Relaxed point defects in Ba2SiSnAs4 (C2/c)

Each is one defect in a periodic cell, named by the atoms that it adds and removes. Nearby atoms may have rearranged, and its site needn't be the most stable one. Unless it was free, the lattice is the bulk crystal's, which may come from another functional.

As in place of one Ba atom (As33Ba15Si8Sn8, charge +1), relaxed in r2SCAN:
64
Lattice="0 -11.1878 0 -11.3277 0 0.0027 2.5138 0 -15.0124" pbc="T T T"
As 2.112 -9.201 -14.086
As -3.599 -3.58 -14.138
As -6.971 -6.183 -14.02
As -1.381 -0.37 -14.032
As -2.675 -9.466 -13.597
Ba -1.118 -6.083 -13.388
Ba 2.183 -3.704 -13.363
Ba -6.562 -0.274 -13.252
Si -8.129 -7.688 -12.599
Sn -5.188 -4.93 -12.559
Si -2.542 -2.064 -12.642
Sn 0.552 -10.526 -12.474
As -0.822 -3.263 -11.558
As -1.271 -8.963 -11.305
As -3.64 -6.666 -11.297
As 1.779 -6.318 -11.322
As -3.845 -0.708 -11.265
As -6.569 -8.773 -11.24
As -9.296 -1.091 -11.247
As -6.726 -3.307 -11.136
Si 0.393 -7.611 -9.986
Sn -2.323 -4.812 -10.032
Sn -8.071 -10.409 -9.89
Si -5.163 -2.077 -9.884
Ba -4.054 -9.338 -9.284
Ba -9.635 -3.78 -9.183
Ba -1.005 -0.782 -9.225
Ba -6.24 -5.96 -9.15
As 1.197 -9.348 -8.592
As -0.727 -6.193 -8.487
As -3.819 -3.421 -8.416
As -6.364 -0.64 -8.426
As 0.933 -1.916 -6.661
As -2.514 -10.511 -6.594
As -8.144 -5.045 -6.569
As -4.95 -7.718 -6.541
Ba 0.82 -7.455 -5.872
Ba -7.952 -10.564 -5.821
Ba -4.801 -1.818 -5.828
Ba -2.522 -5.169 -5.725
Si -9.318 -3.477 -5.212
Si -3.669 -9.107 -5.091
Sn -0.804 -0.699 -5.131
Sn -6.529 -6.354 -4.956
As -7.669 -2.289 -4.018
As 0.59 -4.824 -3.886
As 0.632 -10.149 -3.801
As -2.054 -7.96 -3.817
As -4.996 -10.426 -3.674
As -2.307 -2.272 -3.663
As -5.146 -4.696 -3.512
As -7.988 -7.819 -3.369
Sn -9.172 -0.714 -2.54
Si -0.713 -3.491 -2.448
Si -6.419 -9.19 -2.292
Sn -3.582 -6.455 -2.301
Ba -1.88 -10.75 -1.711
Ba -5.174 -1.92 -1.704
Ba -10.902 -7.443 -1.64
Ba -8.067 -4.717 -1.644
As -1.857 -4.958 -0.961
As -10.756 -2.103 -0.984
As -7.469 -10.741 -0.927
As -5.358 -7.805 -0.605

As in place of one Ba atom (As33Ba15Si8Sn8, charge -1), loosely relaxed in r2SCAN:
64
Lattice="0 -11.1878 0 -11.3277 0 0.0027 2.5138 0 -15.0124" pbc="T T T"
As 1.944 -9.105 -14.1
As -6.959 -6.179 -14.069
As -3.581 -3.626 -14.121
As -1.709 -0.333 -13.853
Ba -6.712 -0.403 -13.499
Ba -1.106 -6.457 -13.379
Ba 2.12 -3.791 -13.401
As -3.721 -10.454 -12.721
Si -8.079 -7.719 -12.653
Si -2.358 -2.296 -12.619
Sn 0.342 -10.407 -12.477
Sn -5.19 -4.964 -12.544
As -6.464 -8.952 -11.453
As -0.717 -3.469 -11.488
As -3.671 -6.699 -11.3
As -9.413 -1.004 -11.329
As -9.369 -6.376 -11.223
As -6.754 -3.283 -11.229
As -1.097 -8.819 -10.986
As -3.457 -1.009 -10.957
Sn -7.993 -10.457 -9.99
Sn -2.304 -4.933 -9.99
Si -5.236 -2.17 -9.864
Si 0.584 -7.676 -9.817
Ba -3.976 -9.397 -9.374
Ba -6.417 -6.164 -9.239
Ba -9.602 -3.695 -9.229
Ba -0.554 -0.393 -9.071
As -6.39 -0.674 -8.457
As -0.564 -6.115 -8.423
As -3.97 -3.593 -8.441
As -9.49 -9.089 -8.344
As -4.746 -7.559 -6.669
As -2.55 -10.55 -6.635
As -8.171 -4.915 -6.607
As 0.786 -2.071 -6.558
Ba -4.852 -1.85 -5.865
Ba -8.07 -10.668 -5.754
Ba 0.853 -7.369 -5.841
Ba -2.347 -4.994 -5.793
Si -3.641 -9.042 -5.182
Sn -6.468 -6.279 -5.149
Si -9.32 -3.49 -5.097
Sn -0.895 -0.691 -5.077
As -2.039 -7.847 -3.932
As -5.047 -10.382 -3.85
As 0.496 -10.11 -3.785
As -5.091 -4.537 -3.768
As -7.75 -2.302 -3.832
As -7.98 -7.829 -3.688
As -10.698 -4.779 -3.689
As -2.401 -2.221 -3.59
Si -6.405 -9.056 -2.456
Sn -3.631 -6.321 -2.479
Sn -9.315 -0.646 -2.486
Si -0.783 -3.425 -2.366
Ba -2.212 -10.506 -1.699
Ba -10.88 -7.44 -1.667
Ba -5.365 -1.755 -1.668
Ba -7.602 -5.186 -1.646
As -7.598 -10.484 -1.022
As -1.908 -4.994 -0.975
As -5.195 -7.737 -0.918
As -11.07 -1.85 -0.918

As in place of one Ba atom (As33Ba15Si8Sn8, charge -3), loosely relaxed in r2SCAN:
64
Lattice="0 -11.1878 0 -11.3277 0 0.0027 2.5138 0 -15.0124" pbc="T T T"
As 1.888 -8.977 -14.125
As -6.986 -6.132 -14.059
As -3.685 -3.492 -14.09
As -1.52 -0.419 -13.945
As -3.261 -9.936 -13.676
Ba -1.065 -6.483 -13.441
Ba 2.102 -3.7 -13.407
Ba -6.256 -0.51 -13.311
Si -8.13 -7.664 -12.642
Sn 0.418 -10.4 -12.497
Sn -5.21 -4.937 -12.522
Si -2.472 -2.154 -12.549
As -6.518 -8.893 -11.463
As -0.819 -3.371 -11.44
As -3.65 -6.684 -11.338
As -9.333 -0.991 -11.349
As -9.426 -6.341 -11.196
As -6.76 -3.328 -11.124
As -3.756 -0.884 -11.077
As -1.11 -8.828 -11.038
Sn -7.982 -10.439 -9.969
Sn -2.336 -4.923 -9.951
Si 0.562 -7.723 -9.82
Si -5.166 -2.221 -9.79
Ba -4.034 -9.376 -9.447
Ba -6.433 -6.172 -9.228
Ba -9.623 -3.692 -9.222
Ba -0.705 -0.482 -9.216
As -0.578 -6.159 -8.431
As -6.395 -0.682 -8.439
As -9.6 -9.2 -8.327
As -4.06 -3.742 -8.336
As -2.575 -10.524 -6.682
As -4.877 -7.668 -6.681
As -8.203 -4.993 -6.599
As 0.743 -2.081 -6.598
Ba -4.835 -1.811 -5.879
Ba 0.868 -7.384 -5.811
Ba -7.995 -10.602 -5.689
Ba -2.263 -4.942 -5.721
Si -3.643 -9.022 -5.181
Sn -6.438 -6.263 -5.096
Si -9.322 -3.485 -5.134
Sn -0.892 -0.638 -5.127
As -2.074 -7.753 -3.968
As -4.99 -4.467 -3.89
As -7.756 -2.309 -3.874
As -5.022 -10.403 -3.842
As 0.505 -10.075 -3.84
As -10.654 -4.739 -3.657
As -2.342 -2.169 -3.581
As -7.903 -7.836 -3.527
Sn -9.338 -0.647 -2.552
Sn -3.742 -6.316 -2.367
Si -6.355 -9.179 -2.321
Si -0.72 -3.348 -2.322
Ba -2.173 -10.453 -1.732
Ba -10.965 -7.345 -1.691
Ba -5.302 -1.811 -1.715
Ba -7.439 -5.235 -1.61
As -7.6 -10.649 -1.023
As -1.946 -4.862 -1.004
As -11.019 -1.764 -0.896
As -5.075 -8.381 -0.495

As in place of one Ba atom (As33Ba15Si8Sn8, charge -5), relaxed in r2SCAN:
64
Lattice="0 -11.1878 0 -11.3277 0 0.0027 2.5138 0 -15.0124" pbc="T T T"
As -1.976 -9.773 -14.883
As 1.757 -9.014 -14.058
As -4.063 -3.247 -14.106
As -7.138 -6.082 -13.999
As -1.046 -0.97 -13.938
Ba -1.06 -6.857 -13.428
Ba 1.852 -3.631 -13.372
Ba -6.415 -0.578 -13.423
Si -8.189 -7.703 -12.605
Si -2.555 -2.202 -12.581
Sn -5.317 -4.91 -12.523
Sn 0.352 -10.519 -12.436
As -6.555 -8.933 -11.458
As -0.957 -3.52 -11.491
As -3.783 -6.708 -11.357
As 1.816 -6.395 -11.168
As -9.364 -1.042 -11.249
As -3.777 -0.778 -11.185
As -6.843 -3.33 -11.047
As -1.179 -8.992 -10.932
Sn -2.425 -5.003 -9.959
Sn -8.003 -10.454 -9.931
Si -5.175 -2.14 -9.865
Si 0.482 -7.787 -9.794
Ba -4.08 -9.349 -9.297
Ba -6.444 -6.131 -9.132
Ba -9.725 -3.78 -9.135
Ba -0.853 -0.642 -9.13
As -0.688 -6.251 -8.412
As -4.017 -3.605 -8.379
As -6.324 -0.628 -8.432
As -9.658 -9.23 -8.315
As -2.493 -10.527 -6.635
As -4.833 -7.527 -6.645
As 0.786 -2.003 -6.562
As -8.179 -4.953 -6.519
Ba 0.846 -7.422 -5.751
Ba -2.407 -5.054 -5.787
Ba -4.797 -1.749 -5.791
Ba -8.08 -10.715 -5.732
Si -3.661 -9.028 -5.221
Si -9.324 -3.429 -5.082
Sn -6.487 -6.309 -4.884
Sn -0.83 -0.655 -4.923
As -2.085 -7.857 -3.9
As -5.059 -10.322 -3.844
As -4.964 -4.307 -3.784
As -7.773 -2.198 -3.791
As -10.553 -10.029 -3.714
As 0.605 -4.782 -3.725
As -8.214 -8.101 -3.57
As -2.485 -2.437 -3.648
Sn -3.634 -6.182 -2.537
Si -6.414 -9.028 -2.391
Si -0.83 -3.493 -2.333
Sn -9.146 -0.49 -2.144
Ba -1.923 -10.793 -1.821
Ba -7.736 -5.02 -1.821
Ba -10.972 -7.448 -1.625
Ba -5.181 -1.74 -1.632
As -5.42 -7.359 -1.058
As -1.937 -5.05 -0.923
As -10.99 -2.009 -0.934
As -6.914 -10.389 -0.553

As in place of one Ba atom (As33Ba15Si8Sn8, charge -6, atomic moments summing to 0.5 μB), loosely relaxed in r2SCAN:
64
Lattice="0 -11.1878 0 -11.3277 0 0.0027 2.5138 0 -15.0124" pbc="T T T"
As -2 -9.87 -14.804
As 1.815 -8.964 -14.051
As -4.024 -3.248 -14.109
As -7.123 -6.109 -14.019
As -1.083 -1.006 -13.943
Ba -1.045 -6.91 -13.421
Ba 1.878 -3.667 -13.356
Ba -6.405 -0.59 -13.403
Si -8.168 -7.681 -12.629
Sn -5.327 -4.906 -12.566
Si -2.573 -2.208 -12.6
Sn 0.388 -10.541 -12.492
As -6.554 -8.93 -11.455
As -0.955 -3.496 -11.487
As -3.806 -6.704 -11.356
As 1.829 -6.402 -11.164
As -9.382 -1.078 -11.212
As -3.779 -0.793 -11.177
As -6.834 -3.337 -11.047
As -1.143 -9.024 -10.929
Sn -2.423 -5.008 -9.974
Sn -8.013 -10.465 -9.946
Si -5.186 -2.139 -9.856
Si 0.484 -7.79 -9.793
Ba -4.05 -9.335 -9.323
Ba -6.454 -6.133 -9.161
Ba -0.84 -0.637 -9.159
Ba -9.727 -3.783 -9.142
As -0.689 -6.249 -8.406
As -4.014 -3.61 -8.383
As -6.31 -0.595 -8.429
As -9.629 -9.206 -8.307
As -4.842 -7.525 -6.655
As -2.513 -10.529 -6.635
As 0.761 -2.005 -6.564
As -8.19 -4.948 -6.518
Ba -2.417 -5.048 -5.795
Ba -4.804 -1.744 -5.8
Ba -8.098 -10.709 -5.732
Ba 0.854 -7.416 -5.75
Si -3.67 -9.016 -5.225
Si -9.337 -3.42 -5.087
Sn -6.492 -6.303 -4.878
Sn -0.85 -0.645 -4.914
As -2.094 -7.852 -3.894
As -5.06 -10.311 -3.841
As -4.962 -4.295 -3.79
As -7.785 -2.19 -3.798
As -10.56 -10.032 -3.717
As 0.6 -4.776 -3.725
As -8.205 -8.108 -3.565
As -2.499 -2.431 -3.646
Sn -3.646 -6.172 -2.537
Si -6.397 -9.013 -2.369
Si -0.841 -3.489 -2.333
Sn -9.151 -0.482 -2.137
Ba -1.928 -10.782 -1.779
Ba -7.741 -5.008 -1.794
Ba -5.203 -1.716 -1.653
Ba -10.97 -7.432 -1.643
As -5.411 -7.337 -1.046
As -1.935 -5.055 -0.927
As -10.992 -2.02 -0.929
As -6.911 -10.363 -0.528

As in place of one Si atom (As33Ba16Si7Sn8, charge +1), relaxed in r2SCAN:
64
Lattice="0 -11.1878 0 -11.3277 0 0.0027 2.5138 0 -15.0124" pbc="T T T"
As 1.969 -9.118 -14.068
As -6.882 -6.307 -14.051
As -3.446 -3.782 -14.134
As -1.293 -0.565 -14.06
Ba -3.604 -9.311 -13.35
Ba -0.935 -6.274 -13.264
Ba 2.153 -3.808 -13.339
Ba -6.856 -0.48 -13.325
Si -2.401 -2.176 -12.694
Si -8.101 -7.728 -12.598
Sn -5.186 -4.944 -12.567
Sn 0.398 -10.507 -12.491
As -0.783 -3.359 -11.464
As -6.515 -8.942 -11.372
As -3.814 -0.823 -11.366
As -9.402 -1.071 -11.271
As -3.697 -6.669 -11.246
As -9.425 -6.404 -11.177
As -6.745 -3.329 -11.177
As -1.146 -8.928 -11.069
Sn -2.286 -4.89 -9.984
Sn -8.021 -10.507 -9.913
Si -5.155 -2.125 -9.938
Si 0.487 -7.742 -9.843
Ba -4.058 -9.421 -9.199
Ba -6.379 -6.088 -9.208
Ba -9.636 -3.734 -9.176
Ba -0.885 -0.655 -9.239
As -3.898 -3.505 -8.457
As -9.761 -9.296 -8.393
As -0.628 -6.182 -8.435
As -6.348 -0.721 -8.449
As -8.268 -5.081 -6.587
As 1.003 -1.845 -6.642
As -2.437 -10.428 -6.539
As -5.005 -7.774 -6.532
Ba 0.697 -7.526 -5.867
Ba -4.735 -1.779 -5.865
Ba -7.899 -10.501 -5.813
Ba -2.489 -5.154 -5.841
Si -9.293 -3.442 -5.2
Si -3.653 -9.055 -5.055
Sn -0.743 -0.661 -5.106
Sn -6.557 -6.282 -5.041
As -7.628 -2.264 -3.993
As 0.596 -4.804 -3.9
As -2.108 -7.859 -3.767
As -5.145 -4.506 -3.809
As 0.62 -10.109 -3.702
As -2.258 -2.241 -3.684
As -4.914 -10.423 -3.612
As -8.107 -7.747 -3.526
Sn -9.181 -0.715 -2.553
Sn -3.67 -6.2 -2.435
Si -0.694 -3.472 -2.439
As -6.415 -9.002 -2.307
Ba -7.935 -4.793 -1.695
Ba -1.844 -10.804 -1.594
Ba -11.052 -7.308 -1.624
Ba -5.071 -1.992 -1.632
As -2.011 -4.785 -0.961
As -10.683 -2.16 -0.96
As -7.428 -10.757 -0.947
As -5.509 -7.226 -0.839

As in place of one Sn atom (As33Ba16Si8Sn7, charge +1), relaxed in r2SCAN:
64
Lattice="0 -11.1878 0 -11.3277 0 0.0027 2.5138 0 -15.0124" pbc="T T T"
As 2.143 -9.275 -14.082
As -3.553 -3.636 -14.1
As -6.852 -6.329 -14.003
As -1.235 -0.621 -14.034
Ba -3.59 -9.333 -13.383
Ba -1.1 -6.144 -13.372
Ba 2.111 -3.787 -13.382
Ba -6.759 -0.574 -13.363
Si -8.105 -7.766 -12.604
Si -2.42 -2.134 -12.646
Sn 0.445 -10.485 -12.517
Sn -5.222 -4.887 -12.525
As -0.788 -3.327 -11.439
As -6.576 -9.003 -11.278
As -3.724 -6.632 -11.268
As 1.875 -6.392 -11.271
As -3.795 -0.776 -11.3
As -1.12 -8.906 -11.142
As -6.808 -3.304 -11.144
As -9.367 -0.979 -11.125
As -8.009 -10.486 -9.963
Si 0.512 -7.741 -9.922
Sn -2.298 -4.88 -9.945
Si -5.197 -2.084 -9.947
Ba -3.946 -9.302 -9.175
Ba -6.432 -6.113 -9.184
Ba -9.683 -3.8 -9.157
Ba -0.846 -0.596 -9.192
As -9.608 -9.282 -8.494
As -6.374 -0.496 -8.55
As -0.638 -6.283 -8.429
As -4.014 -3.538 -8.447
As -2.524 -10.559 -6.583
As -4.818 -7.592 -6.586
As -8.131 -4.922 -6.578
As 0.851 -2.005 -6.594
Ba 0.908 -7.409 -5.837
Ba -2.363 -5.038 -5.794
Ba -4.849 -1.83 -5.84
Ba -8.034 -10.635 -5.739
Si -3.644 -9.059 -5.126
Sn -6.493 -6.296 -5.058
Si -9.313 -3.469 -5.12
Sn -0.841 -0.712 -5.076
As -2.021 -7.877 -3.893
As -7.705 -2.287 -3.869
As 0.559 -10.127 -3.768
As -5.02 -10.386 -3.749
As -10.683 -4.802 -3.747
As -5.096 -4.531 -3.747
As -7.997 -7.848 -3.59
As -2.345 -2.256 -3.61
Sn -3.579 -6.282 -2.49
Sn -9.264 -0.685 -2.478
Si -6.389 -9.053 -2.369
Si -0.734 -3.461 -2.385
Ba -2.055 -10.634 -1.679
Ba -7.715 -5.051 -1.656
Ba -5.235 -1.832 -1.651
Ba -10.903 -7.435 -1.646
As -7.544 -10.583 -0.962
As -1.874 -4.983 -0.968
As -5.243 -7.554 -0.922
As -10.928 -1.964 -0.917

Ba in place of one As atom (As31Ba17Si8Sn8, charge +1), loosely relaxed in r2SCAN:
64
Lattice="0 -11.1878 0 -11.3277 0 0.0027 2.5138 0 -15.0124" pbc="T T T"
As 1.998 -9.198 -14.109
As -6.83 -6.343 -14.056
As -3.556 -3.825 -14.022
As -1.466 -0.505 -14.01
Ba -3.705 -9.212 -13.363
Ba 2.156 -3.83 -13.419
Ba -1.114 -6.21 -13.323
Ba -6.809 -0.574 -13.339
Si -8.167 -7.742 -12.663
Si -2.444 -2.207 -12.659
Sn 0.328 -10.458 -12.532
Sn -5.223 -5.052 -12.422
As -6.569 -8.972 -11.439
As -0.769 -3.318 -11.442
As 1.763 -6.368 -11.322
As 1.83 -1.036 -11.309
As -3.874 -0.909 -11.305
As -6.785 -3.418 -11.113
As -1.207 -8.905 -11.028
As -3.796 -6.741 -10.917
Sn -8.089 -10.527 -9.96
Sn -2.26 -4.835 -9.973
Si 0.467 -7.705 -9.871
Si -5.212 -2.228 -9.857
Ba -4.353 -9.832 -9.261
Ba -6.948 -6.345 -9.285
Ba -0.831 -0.519 -9.168
Ba -9.53 -3.569 -9.132
As -9.576 -9.059 -8.381
As -0.498 -6.063 -8.428
As -3.892 -3.573 -8.362
As -6.603 -0.895 -8.414
Ba -3.411 -6.792 -7.027
As -2.658 -10.526 -6.604
As -8.134 -4.87 -6.489
As 0.842 -1.946 -6.466
Ba -1.504 -4.095 -5.785
Ba -5.018 -1.996 -5.779
Ba -8.116 -10.7 -5.677
Ba -10.367 -7.311 -5.726
Sn -6.466 -6.839 -5.493
Si -3.863 -9.185 -5.072
Sn -0.878 -0.486 -5.054
Si -9.248 -3.441 -5.032
As -4.931 -4.945 -4.326
As -2.015 -7.898 -4.137
As 0.562 -10.033 -3.674
As -7.723 -2.256 -3.718
As -5.045 -10.6 -3.639
As -7.962 -7.977 -3.59
As -10.599 -4.699 -3.528
As -2.385 -2.046 -3.525
Sn -3.51 -6.332 -2.67
Sn -9.315 -0.65 -2.367
Si -6.369 -9.175 -2.336
Si -0.79 -3.32 -2.297
Ba -7.406 -5.257 -1.934
Ba -2.257 -10.39 -1.683
Ba -11.032 -7.319 -1.621
Ba -5.113 -2.073 -1.561
As -5.02 -7.722 -0.986
As -2.104 -4.823 -1
As -7.459 -10.713 -0.884
As -11.156 -1.724 -0.841

Ba in place of one As atom (As31Ba17Si8Sn8, charge +3), loosely relaxed in r2SCAN:
64
Lattice="0 -11.1878 0 -11.3277 0 0.0027 2.5138 0 -15.0124" pbc="T T T"
As 2.04 -9.249 -14.116
As -6.805 -6.362 -14.024
As -3.604 -3.824 -14.014
As -1.49 -0.498 -14.027
Ba 2.202 -3.842 -13.395
Ba -3.739 -9.181 -13.347
Ba -1.129 -6.217 -13.334
Ba -6.781 -0.633 -13.332
Si -8.171 -7.766 -12.666
Si -2.44 -2.221 -12.687
Sn 0.333 -10.475 -12.549
Sn -5.235 -5.049 -12.373
As -6.566 -9.008 -11.464
As -0.733 -3.361 -11.538
As 1.713 -6.38 -11.368
As -3.885 -0.899 -11.38
As 1.826 -1.059 -11.317
As -1.212 -8.931 -11.053
As -6.759 -3.466 -10.988
As -3.85 -6.702 -10.806
Sn -8.097 -10.544 -9.977
Sn -2.213 -4.811 -9.998
Si 0.441 -7.726 -9.89
Si -5.167 -2.19 -9.85
Ba -4.274 -9.812 -9.344
Ba -7.162 -6.539 -9.294
Ba -0.894 -0.637 -9.285
Ba -9.517 -3.57 -9.126
As -9.585 -9.061 -8.401
As -0.523 -6.092 -8.422
As -3.573 -3.265 -8.386
As -6.547 -0.822 -8.423
Ba -3.589 -6.545 -7.143
As -2.714 -10.736 -6.604
As -8.071 -4.856 -6.485
As 0.896 -1.878 -6.473
Ba -1.454 -4.036 -5.85
Ba -10.351 -7.299 -5.758
Ba -5.141 -2.102 -5.818
Ba -8.148 -10.646 -5.731
Sn -6.548 -6.785 -5.356
Si -9.234 -3.415 -5.002
Sn -0.828 -0.509 -4.995
Si -3.523 -9.408 -4.923
As -2.074 -7.785 -4.267
As -4.959 -4.931 -4.24
As -5.178 -10.482 -3.81
As 0.547 -9.977 -3.669
As -7.748 -2.214 -3.672
As -10.609 -4.708 -3.551
As -2.392 -2.064 -3.55
As -8.039 -7.94 -3.484
Sn -3.543 -6.32 -2.607
Si -6.391 -9.116 -2.31
Si -0.793 -3.325 -2.316
Sn -9.335 -0.61 -2.343
Ba -7.489 -5.208 -1.814
Ba -2.225 -10.46 -1.591
Ba -11.035 -7.303 -1.566
Ba -5.065 -2.146 -1.565
As -4.953 -7.791 -0.97
As -2.086 -4.83 -0.998
As -7.375 -10.76 -0.919
As -11.17 -1.734 -0.848

Ba in place of one As atom (As31Ba17Si8Sn8, charge -3), relaxed in r2SCAN:
64
Lattice="0 -11.1878 0 -11.3277 0 0.0027 2.5138 0 -15.0124" pbc="T T T"
Ba -5.877 -7.842 -14.599
As 2.126 -9.282 -14.108
As -3.537 -3.462 -14.069
As -0.952 -0.81 -14.11
Ba -3.03 -9.704 -13.354
Ba -1.315 -5.949 -13.263
Ba 2.164 -3.868 -13.233
Ba -6.727 -0.576 -13.166
Sn -5.469 -4.832 -12.946
Si -8.265 -7.569 -12.708
Si -2.267 -2.122 -12.62
Sn 0.598 -10.652 -12.504
As -4.168 -6.8 -11.653
As -6.427 -8.71 -11.523
As -0.643 -3.203 -11.337
As -0.977 -8.958 -11.152
As 1.736 -6.389 -11.209
As -3.712 -0.807 -11.224
As -6.733 -3.315 -11.119
As 1.868 -1.28 -11.149
Sn -2.405 -5.001 -10.197
Sn -7.959 -10.488 -10.102
Si -5.115 -2.145 -9.867
Si 0.5 -7.777 -9.774
Ba -3.915 -9.207 -9.266
Ba -6.447 -6.084 -9.298
Ba -0.756 -0.544 -9.141
Ba 1.486 -3.915 -9.047
As -3.932 -3.634 -8.462
As -6.197 -0.534 -8.496
As -9.578 -9.209 -8.381
As -0.859 -6.406 -8.417
As -5.114 -7.747 -6.557
As 0.928 -1.87 -6.587
As -2.423 -10.425 -6.514
As -8.185 -5.032 -6.485
Ba -2.564 -5.158 -5.911
Ba -4.703 -1.724 -5.905
Ba -7.916 -10.482 -5.818
Ba 0.756 -7.461 -5.814
Si -9.307 -3.417 -5.158
Si -3.748 -9.047 -5.118
Sn -0.726 -0.625 -4.92
Sn -6.573 -6.348 -4.776
As -7.669 -2.164 -3.973
As -2.193 -7.817 -3.838
As 0.618 -4.761 -3.78
As -5.011 -4.351 -3.835
As -2.389 -2.393 -3.745
As -5.038 -10.366 -3.647
As -10.508 -9.919 -3.579
As -8.341 -7.96 -3.256
Sn -3.704 -6.121 -2.429
Si -0.78 -3.431 -2.406
Sn -9.17 -0.655 -2.406
Si -6.467 -9.057 -2.295
Ba -7.783 -4.669 -1.85
Ba -1.819 -10.814 -1.738
Ba -0.054 -7.195 -1.65
Ba -5.032 -1.912 -1.659
As -5.382 -7.459 -0.885
As -2.063 -4.729 -0.883
As -10.799 -2.097 -0.923
As -7.337 -10.763 -0.845

Ba in place of one As atom (As31Ba17Si8Sn8, charge +2, atomic moments summing to 0.5 μB), relaxed in r2SCAN:
64
Lattice="0 -11.1878 0 -11.3277 0 0.0027 2.5138 0 -15.0124" pbc="T T T"
As 2.024 -9.253 -14.118
As -6.806 -6.349 -14.035
As -3.603 -3.822 -14.022
As -1.49 -0.497 -14.027
Ba -3.738 -9.185 -13.358
Ba 2.196 -3.841 -13.403
Ba -1.136 -6.22 -13.345
Ba -6.799 -0.618 -13.337
Si -8.168 -7.765 -12.683
Si -2.446 -2.217 -12.686
Sn 0.329 -10.487 -12.545
Sn -5.234 -5.044 -12.378
As -6.573 -9.004 -11.463
As -0.741 -3.361 -11.535
As 1.723 -6.395 -11.363
As -3.885 -0.889 -11.371
As 1.824 -1.057 -11.302
As -1.207 -8.937 -11.048
As -6.76 -3.462 -10.992
As -3.851 -6.704 -10.819
Sn -8.085 -10.551 -9.964
Sn -2.221 -4.822 -9.996
Si 0.44 -7.725 -9.881
Si -5.161 -2.192 -9.848
Ba -4.291 -9.781 -9.296
Ba -7.095 -6.538 -9.27
Ba -0.905 -0.649 -9.251
Ba -9.528 -3.56 -9.126
As -9.564 -9.052 -8.399
As -0.512 -6.079 -8.422
As -3.58 -3.28 -8.383
As -6.54 -0.837 -8.411
Ba -3.544 -6.617 -7.07
As -2.644 -10.6 -6.617
As -8.115 -4.871 -6.49
As 0.878 -1.913 -6.467
Ba -1.453 -4.061 -5.818
Ba -5.059 -2.048 -5.801
Ba -8.113 -10.665 -5.69
Ba 0.949 -7.33 -5.742
Sn -6.535 -6.793 -5.396
Si -3.715 -9.251 -5.052
Si -9.239 -3.429 -5.006
Sn -0.854 -0.503 -5.022
As -4.974 -4.92 -4.258
As -2.053 -7.822 -4.202
As -5.103 -10.544 -3.733
As 0.554 -10.01 -3.669
As -7.73 -2.239 -3.687
As -8.015 -7.958 -3.517
As -10.599 -4.713 -3.53
As -2.395 -2.063 -3.542
Sn -3.533 -6.311 -2.637
Sn -9.331 -0.64 -2.352
Si -6.384 -9.157 -2.325
Si -0.789 -3.321 -2.309
Ba -7.461 -5.243 -1.842
Ba -2.272 -10.422 -1.669
Ba -11.031 -7.31 -1.586
Ba -5.082 -2.114 -1.567
As -4.985 -7.765 -0.988
As -2.09 -4.823 -0.997
As -7.41 -10.758 -0.903
As -11.176 -1.725 -0.841

Ba in place of one Sn atom (As32Ba17Si8Sn7, charge -2), relaxed in r2SCAN:
64
Lattice="0 -11.1878 0 -11.3277 0 0.0027 2.5138 0 -15.0124" pbc="T T T"
As -7.055 -6.007 -14.13
As -3.497 -3.682 -14.13
As -1.225 -0.718 -14.138
As 2.209 -9.3 -14.024
Ba -3.362 -9.456 -13.44
Ba 2.047 -3.758 -13.356
Ba -1.086 -6.159 -13.252
Ba -6.665 -0.543 -13.259
Si -7.921 -7.681 -12.689
Si -2.373 -2.184 -12.673
Sn -5.211 -4.918 -12.587
Sn 0.48 -10.664 -12.539
As -5.98 -8.603 -11.78
As -0.725 -3.302 -11.441
As -9.323 -1.233 -11.37
As -3.776 -6.737 -11.287
As -3.76 -0.842 -11.315
As -1.09 -8.951 -11.16
As -6.715 -3.299 -11.136
As -9.303 -6.603 -11.016
Ba -8.217 -9.871 -10.119
Sn -2.293 -4.876 -10.061
Si -5.144 -2.075 -9.824
Si 0.371 -7.844 -9.651
Ba -4.008 -9.447 -9.236
Ba -6.206 -5.939 -9.164
Ba -9.625 -3.765 -9.245
Ba -0.881 -0.669 -9.234
As -6.304 -0.617 -8.459
As -0.678 -6.131 -8.436
As -3.809 -3.489 -8.447
As 0.977 -9.398 -8.005
As -4.866 -7.658 -6.611
As -8.129 -4.893 -6.553
As 0.784 -2.084 -6.571
As -2.659 -10.694 -6.539
Ba -8.114 -10.681 -5.88
Ba -4.934 -1.887 -5.896
Ba 0.864 -7.277 -5.765
Ba -2.355 -4.983 -5.821
Si -3.672 -9.1 -5.128
Sn -6.504 -6.325 -5.066
Si -9.346 -3.482 -5.073
Sn -0.874 -0.717 -5.063
As -2.046 -7.877 -3.924
As 0.539 -10.124 -3.776
As -5.089 -4.551 -3.787
As -7.749 -2.272 -3.848
As -5.039 -10.395 -3.73
As -8.009 -7.863 -3.589
As -10.697 -4.779 -3.641
As -2.361 -2.255 -3.553
Sn -3.589 -6.283 -2.508
Sn -9.299 -0.66 -2.462
Si -6.387 -9.045 -2.368
Si -0.74 -3.416 -2.309
Ba -7.692 -5.048 -1.677
Ba -5.276 -1.835 -1.701
Ba -2.041 -10.637 -1.648
Ba -10.9 -7.499 -1.616
As -7.576 -10.54 -0.965
As -1.874 -5.033 -0.965
As -5.249 -7.522 -0.921
As -10.965 -1.882 -0.851
